Relaxed crystal structures

MnIr2 (I41/amd), relaxed in r2SCAN:
{"group": "I4_1/amd", "origin": 2, "cell": {"a": 3.799, "c": 23.017}, "sites": [["Mn", "8e", 0, 0.25, 0.2925], ["Ir", "8e", 0, 0.25, 0.1247], ["Ir", "8e", 0, 0.25, 0.7913]]}
